Relaxed surfaces of CeRhGa (Pnma)

Miller indices refer to the conventional cell with roughly a = 7.4 Å, b = 4.6 Å, c = 6.9 Å. A slab's termination, or an adsorbate's site, needn't be the most stable one. Unless it was free, the lattice is the bulk crystal's, which may come from another functional.

A (101) slab (12 Ce, 12 Ga and 12 Rh atoms, net moment 10.8 μB), relaxed in r2SCAN:
36
Lattice="4.6518 0 0 0 10.1344 0 0 0 29.2226" pbc="T T F"
Ce 3.489 0.758 7.898
Ce 1.163 5.532 8.03
Ga 3.489 7.769 8.088
Rh 1.163 2.595 8.814
Ga 3.489 3.64 9.036
Rh 1.163 8.157 9.122
Rh 3.489 6.033 9.933
Ga 1.163 0.401 10
Rh 3.489 1.508 10.601
Ga 1.163 6.594 11.049
Ce 3.489 8.762 11.099
Ce 1.163 3.394 11.272
Ce 3.489 5.444 12.828
Ga 3.489 2.229 13.08
Ce 1.163 0.037 13.165
Rh 1.163 7.305 13.528
Rh 1.163 2.802 14.166
Ga 3.489 8.333 14.247
Ga 1.163 5.223 14.975
Rh 3.489 0.62 15.057
Rh 3.489 6.251 15.695
Ga 1.163 1.193 16.143
Ce 3.489 3.385 16.057
Ce 1.163 8.112 16.395
Ce 3.489 0.027 17.951
Ce 1.163 4.794 18.124
Ga 3.489 6.962 18.173
Rh 1.163 1.914 18.621
Ga 3.489 3.02 19.223
Rh 1.163 7.522 19.29
Rh 3.489 5.399 20.101
Ga 1.163 9.916 20.187
Rh 3.489 0.827 20.409
Ga 1.163 5.787 21.135
Ce 3.489 8.024 21.193
Ce 1.163 2.663 21.325

A (001) slab (8 Ce, 8 Ga and 8 Rh atoms, net moment 7.6 μB), relaxed in r2SCAN:
24
Lattice="4.6518 0 0 0 7.3952 0 0 0 30.3952" pbc="T T F"
Ce 1.163 7.031 8.128
Ga 3.489 1.526 9.242
Rh 3.489 6.528 9.852
Rh 1.163 1.091 10.36
Ga 1.163 5.984 10.916
Ce 3.489 3.893 11.128
Ce 3.489 0.19 12.304
Ga 1.163 2.283 12.67
Rh 1.163 4.756 13.119
Rh 3.489 2.573 13.889
Ga 3.489 5.07 14.243
Ce 1.163 7.145 14.718
Ce 1.163 3.448 15.677
Ga 3.489 1.373 16.152
Rh 3.489 6.27 16.506
Rh 1.163 1.058 17.276
Ga 1.163 5.981 17.725
Ce 3.489 3.888 18.092
Ce 3.489 0.196 19.267
Ga 1.163 2.287 19.479
Rh 1.163 4.789 20.035
Rh 3.489 2.83 20.543
Ga 3.489 5.224 21.153
Ce 1.163 3.334 22.267

A (010) slab (12 Ce, 12 Ga and 12 Rh atoms, net moment 4.5 μB), relaxed in r2SCAN:
36
Lattice="6.9294 0 0 0 7.3952 0 0 0 27.2094" pbc="T T F"
Ce 1.139 0.464 7.666
Ga 4.299 1.332 7.682
Ce 2.326 4.161 7.666
Ga 6.095 5.03 7.682
Rh 6.44 2.546 8.073
Rh 3.954 6.244 8.073
Rh 3.034 1.079 10.086
Ce 4.738 3.403 10.073
Rh 0.43 4.776 10.086
Ce 5.656 7.101 10.073
Ga 0.85 2.293 10.157
Ga 2.615 5.991 10.157
Ga 4.245 1.392 12.413
Ga 6.149 5.09 12.413
Ce 1.243 0.223 12.468
Rh 6.5 2.583 12.453
Ce 2.221 3.921 12.468
Rh 3.895 6.281 12.453
Ce 4.708 3.474 14.741
Ce 5.686 7.172 14.741
Rh 3.035 1.115 14.756
Ga 0.781 2.306 14.796
Rh 0.43 4.812 14.756
Ga 2.684 6.003 14.796
Ce 1.273 0.295 17.137
Ga 4.315 1.404 17.052
Rh 6.499 2.619 17.123
Ce 2.191 3.992 17.137
Ga 6.079 5.102 17.052
Rh 3.895 6.317 17.123
Rh 2.975 1.151 19.136
Rh 0.49 4.849 19.136
Ga 0.834 2.366 19.528
Ce 4.603 3.234 19.544
Ga 2.631 6.063 19.528
Ce 5.791 6.931 19.544
